Relaxed structures from a DFT study of Ruddlesden-Popper Ca3Ti2O7; (001) film at 0% biaxial strain

They can include metastable forms, forms that only their symmetry keeps from distorting, and reference structures, such as a clean host or a free molecule. Many lattices were held, and may come from another functional. Learned potentials proposed many of the starting structures, and made any amorphous part.

A crystal, started in the Ruddlesden–Popper n = 2 structure (Ca3Ti2O7), relaxed in PBEsol while clamped as a (001) film:
{"group": "Cmc2_1", "cell": {"a": 19.253, "b": 5.412, "c": 5.412}, "sites": [["Ca", "4a", 0, 0.2469, 0.5476], ["Ca", "8b", 0.1876, 0.2398, 0.4711], ["O", "4a", 0, 0.3241, 0.9956], ["O", "8b", 0.0838, 0.039, 0.3035], ["O", "8b", 0.1128, 0.4601, 0.7229], ["O", "8b", 0.198, 0.1829, 0.0326], ["Ti", "8b", 0.0998, 0.2498, 0.0034]]}

A crystal, started in the Ruddlesden–Popper n = 2 structure (Ca3Ti2O7), relaxed in r2SCAN+rVV10 while clamped as a (001) film:
{"group": "Cmc2_1", "cell": {"a": 19.352, "b": 5.408, "c": 5.408}, "sites": [["Ca", "4a", 0, 0.2469, 0.5458], ["Ca", "8b", 0.1876, 0.2404, 0.4748], ["O", "4a", 0, 0.3213, 0.9959], ["O", "8b", 0.0843, 0.0389, 0.302], ["O", "8b", 0.1118, 0.4604, 0.7226], ["O", "8b", 0.1978, 0.1869, 0.0293], ["Ti", "8b", 0.0996, 0.2503, 0.0056]]}

A crystal, started in the Ruddlesden–Popper n = 2 structure (Ca3Ti2O7), relaxed in LDA while clamped as a (001) film:
{"group": "Cmc2_1", "cell": {"a": 19.066, "b": 5.355, "c": 5.355}, "sites": [["Ca", "4a", 0, 0.2458, 0.5508], ["Ca", "8b", 0.1877, 0.2403, 0.4705], ["O", "4a", 0, 0.3263, 0.9939], ["O", "8b", 0.0833, 0.0403, 0.3035], ["O", "8b", 0.113, 0.4592, 0.7209], ["O", "8b", 0.1982, 0.1816, 0.0325], ["Ti", "8b", 0.0997, 0.2502, 0.0054]]}
